Relaxed structures: In0.4375Ga0.5625As/AlAs0.625Sb0.375 on In0.875Al0.125As(001)

Each layer is strained to the substrate's lattice, and an alloy is one quasirandom cell.

Bulk In0.4375Ga0.5625As, strained in its (001) plane (16 As, 9 Ga and 7 In atoms), relaxed in r2SCAN+rVV10:
32
Lattice="8.5334 0 0 0 8.5334 0 0 0 11.2849" pbc="T T T"
In 8.496 4.304 0.748
Ga 4.304 4.299 0.768
Ga 4.306 8.495 0.778
In 8.499 8.495 0.752
As 2.237 4.371 2.112
As 2.226 8.425 2.141
As 6.295 4.266 2.224
As 6.312 0.001 2.252
Ga 2.188 6.38 3.534
In 2.183 2.148 3.552
Ga 6.345 2.153 3.573
Ga 6.35 6.382 3.553
As 0.003 6.312 4.803
As 8.426 2.23 4.911
As 4.267 6.399 4.935
As 4.37 2.131 5.045
Ga 4.295 4.301 6.3
Ga 8.493 4.307 6.276
Ga 4.303 8.496 6.309
In 8.498 8.502 6.295
As 2.241 0.003 7.645
As 2.137 4.268 7.562
As 6.383 4.373 7.677
As 6.291 8.429 7.76
In 2.196 2.156 9.144
In 2.189 6.381 9.136
Ga 6.345 6.382 9.142
In 6.344 2.153 9.151
As 8.427 6.401 10.46
As 0.006 2.132 10.577
As 4.376 6.385 10.662
As 4.27 2.141 10.779

Bulk AlAs0.625Sb0.375, strained in its (001) plane (AlAs0.625Sb0.375), relaxed in r2SCAN+rVV10:
{"group": "Pm", "cell": {"a": 8.533, "b": 8.533, "c": 11.321, "beta": 90.0}, "sites": [["Al", "1a", 0.002, 0, 0.5566], ["Al", "1a", 0.0125, 0, 0.0731], ["Al", "1a", 0.4861, 0, 0.0687], ["Al", "1a", 0.4998, 0, 0.5428], ["Al", "1b", 0.0009, 0.5, 0.0828], ["Al", "1b", 0.0136, 0.5, 0.5654], ["Al", "1b", 0.4843, 0.5, 0.5521], ["Al", "1b", 0.4991, 0.5, 0.0778], ["Al", "2c", 0.2374, 0.2358, 0.8149], ["Al", "2c", 0.2479, 0.2486, 0.3143], ["Al", "2c", 0.7514, 0.2366, 0.3061], ["Al", "2c", 0.7643, 0.2493, 0.8046], ["As", "1a", 0.2451, 0, 0.9434], ["As", "1a", 0.2467, 0, 0.4319], ["As", "1a", 0.7543, 0, 0.4326], ["As", "1b", 0.2447, 0.5, 0.4307], ["As", "2c", 0.0035, 0.2457, 0.1934], ["As", "2c", 0.0055, 0.246, 0.681], ["As", "2c", 0.4959, 0.2458, 0.1929], ["Sb", "1a", 0.7533, 0, 0.943], ["Sb", "1b", 0.246, 0.5, 0.9419], ["Sb", "1b", 0.7529, 0.5, 0.4328], ["Sb", "1b", 0.7542, 0.5, 0.9426], ["Sb", "2c", 0.4964, 0.2457, 0.6835]]}

A superlattice of the two layers (24 Al, 41 As, 14 Ga, 10 In and 7 Sb atoms), relaxed in r2SCAN:
96
Lattice="8.5334 0 0 0 8.5334 0 0 0 33.9153" pbc="T T T"
Ga 4.282 0.061 0.726
Ga 4.28 4.203 0.701
In 8.511 4.272 0.664
In 8.511 8.526 0.655
As 6.296 4.245 2.146
As 2.228 4.33 2.078
As 2.21 8.463 2.105
As 6.317 0.021 2.176
Ga 6.359 2.153 3.539
Ga 2.189 6.379 3.473
Ga 6.346 6.381 3.481
In 2.163 2.145 3.566
As 8.531 6.313 4.761
As 8.414 2.226 4.921
As 4.27 6.399 4.893
As 4.379 2.13 5.023
Ga 4.299 4.304 6.288
Ga 8.49 4.316 6.265
Ga 4.308 8.491 6.3
In 8.496 8.489 6.295
As 2.139 4.272 7.565
As 2.246 0 7.653
As 6.382 4.377 7.683
As 6.289 8.425 7.773
In 2.201 2.16 9.164
In 6.344 2.157 9.174
In 2.193 6.378 9.16
Ga 6.342 6.379 9.166
As 8.427 6.399 10.493
As 0.008 2.132 10.612
As 4.377 6.378 10.701
As 4.272 2.148 10.824
Ga 4.309 4.305 12.129
In 8.495 4.306 12.081
Ga 4.308 8.489 12.109
In 8.495 8.491 12.083
As 2.225 4.385 13.475
As 2.23 8.409 13.474
As 6.311 4.269 13.598
As 6.306 8.526 13.597
In 2.181 2.133 14.875
Ga 6.347 2.135 14.937
Ga 2.173 6.393 14.925
Ga 6.364 6.393 14.95
As 8.449 2.137 16.279
As 0.005 6.393 16.259
As 4.264 6.392 16.342
As 4.348 2.139 16.406
Al 8.518 0.011 17.583
Al 8.518 4.256 17.61
Al 4.281 4.281 17.697
Al 4.281 8.518 17.664
As 2.105 0.015 18.926
As 2.105 4.251 18.978
As 6.429 4.268 19.011
As 6.429 8.528 18.96
Al 2.117 2.107 20.323
Al 6.417 2.106 20.331
Al 2.035 6.424 20.266
Al 6.5 6.423 20.302
As 0.003 2.098 21.681
As 4.265 2.082 21.668
As 0.01 6.445 21.705
Sb 4.259 6.43 21.741
Al 0.004 4.262 22.953
Al 0.004 0.021 23.12
Al 4.264 4.122 23.071
Al 4.264 0.125 23.228
As 2.094 0.053 24.544
As 6.44 0.051 24.54
Sb 2.092 4.233 24.568
Sb 6.442 4.234 24.562
Al 2.123 6.526 25.95
Al 6.412 6.526 25.949
Al 2.005 2.025 26.068
Al 6.529 2.025 26.066
As 0.002 2.084 27.543
Sb 4.266 2.092 27.497
Sb 0.001 6.433 27.541
Sb 4.267 6.443 27.511
Al 0.002 0.11 29.043
Al 0.002 4.143 28.967
Al 4.266 4.254 29.029
Al 4.266 0.013 29.114
As 6.414 4.22 30.348
As 2.117 0.037 30.414
As 6.417 0.043 30.403
As 2.121 4.225 30.36
Al 6.493 6.39 31.632
Al 2.044 6.39 31.663
Al 2.16 2.139 31.79
Al 6.374 2.14 31.787
As 8.532 2.139 33.039
As 8.52 6.392 33.01
Sb 4.287 6.399 33.127
As 4.267 2.132 33.2
